Relaxed structures: NaAgHgTe2

In NaAgHgTe2, every Ag atom was replaced by Li or K. Each began in the structure of NaAgHgTe2, and the atoms and the lattice relaxed within its symmetry.

NaAgHgTe2 (P-4m2), relaxed in PBE+D3(BJ) (Quantum ESPRESSO):
{"group": "P-4m2", "cell": {"a": 4.659, "c": 6.877}, "sites": [["Ag", "1d", 0, 0, 0.5], ["Hg", "1b", 0.5, 0.5, 0], ["Na", "1c", 0.5, 0.5, 0.5], ["Te", "2g", 0, 0.5, 0.243]]}

NaAgHgTe2 (P-4m2), relaxed in AM05 (SIESTA):
{"group": "P-4m2", "cell": {"a": 4.66, "c": 6.769}, "sites": [["Ag", "1d", 0, 0, 0.5], ["Hg", "1b", 0.5, 0.5, 0], ["Na", "1c", 0.5, 0.5, 0.5], ["Te", "2g", 0, 0.5, 0.2404]]}

NaLiHgTe2 (P-4m2), relaxed in PBE+D3(BJ) (Quantum ESPRESSO):
{"group": "P-4m2", "cell": {"a": 4.724, "c": 6.725}, "sites": [["Hg", "1b", 0.5, 0.5, 0], ["Li", "1d", 0, 0, 0.5], ["Na", "1c", 0.5, 0.5, 0.5], ["Te", "2g", 0, 0.5, 0.2462]]}

NaLiHgTe2 (P-4m2), relaxed in AM05 (SIESTA):
{"group": "P-4m2", "cell": {"a": 4.783, "c": 6.579}, "sites": [["Hg", "1b", 0.5, 0.5, 0], ["Li", "1d", 0, 0, 0.5], ["Na", "1c", 0.5, 0.5, 0.5], ["Te", "2g", 0, 0.5, 0.2403]]}

NaKHgTe2 (P-4m2), unstable to distortion according to a learned potential, relaxed in PBE+D3(BJ) (Quantum ESPRESSO):
{"group": "P-4m2", "cell": {"a": 5.157, "c": 6.87}, "sites": [["Hg", "1b", 0.5, 0.5, 0], ["K", "1d", 0, 0, 0.5], ["Na", "1c", 0.5, 0.5, 0.5], ["Te", "2g", 0, 0.5, 0.2075]]}

NaKHgTe2 (P-4m2), unstable to distortion according to a learned potential, relaxed in AM05 (SIESTA) (doubtful: it relaxed to a cell whose proportions differ from the given one's by over 8%):
{"group": "P-4m2", "cell": {"a": 5.243, "c": 6.536}, "sites": [["Hg", "1b", 0.5, 0.5, 0], ["K", "1d", 0, 0, 0.5], ["Na", "1c", 0.5, 0.5, 0.5], ["Te", "2g", 0, 0.5, 0.1986]]}

NaKHgTe2 (P-4m2), held on the lattice of NaAgHgTe2, relaxed in PBEsol (VASP):
{"group": "P-4m2", "cell": {"a": 4.654, "c": 6.821}, "sites": [["Hg", "1b", 0.5, 0.5, 0], ["K", "1d", 0, 0, 0.5], ["Na", "1c", 0.5, 0.5, 0.5], ["Te", "2g", 0, 0.5, 0.2103]]}

NaKHgTe2 (P-4m2), held on the lattice of NaAgHgTe2, relaxed in PBE+D3(BJ) (Quantum ESPRESSO):
{"group": "P-4m2", "cell": {"a": 4.66, "c": 6.879}, "sites": [["Hg", "1b", 0.5, 0.5, 0], ["K", "1d", 0, 0, 0.5], ["Na", "1c", 0.5, 0.5, 0.5], ["Te", "2g", 0, 0.5, 0.213]]}

NaKHgTe2 (P-4m2), held on the lattice of NaAgHgTe2, relaxed in AM05 (SIESTA):
{"group": "P-4m2", "cell": {"a": 4.66, "c": 6.769}, "sites": [["Hg", "1b", 0.5, 0.5, 0], ["K", "1d", 0, 0, 0.5], ["Na", "1c", 0.5, 0.5, 0.5], ["Te", "2g", 0, 0.5, 0.2099]]}
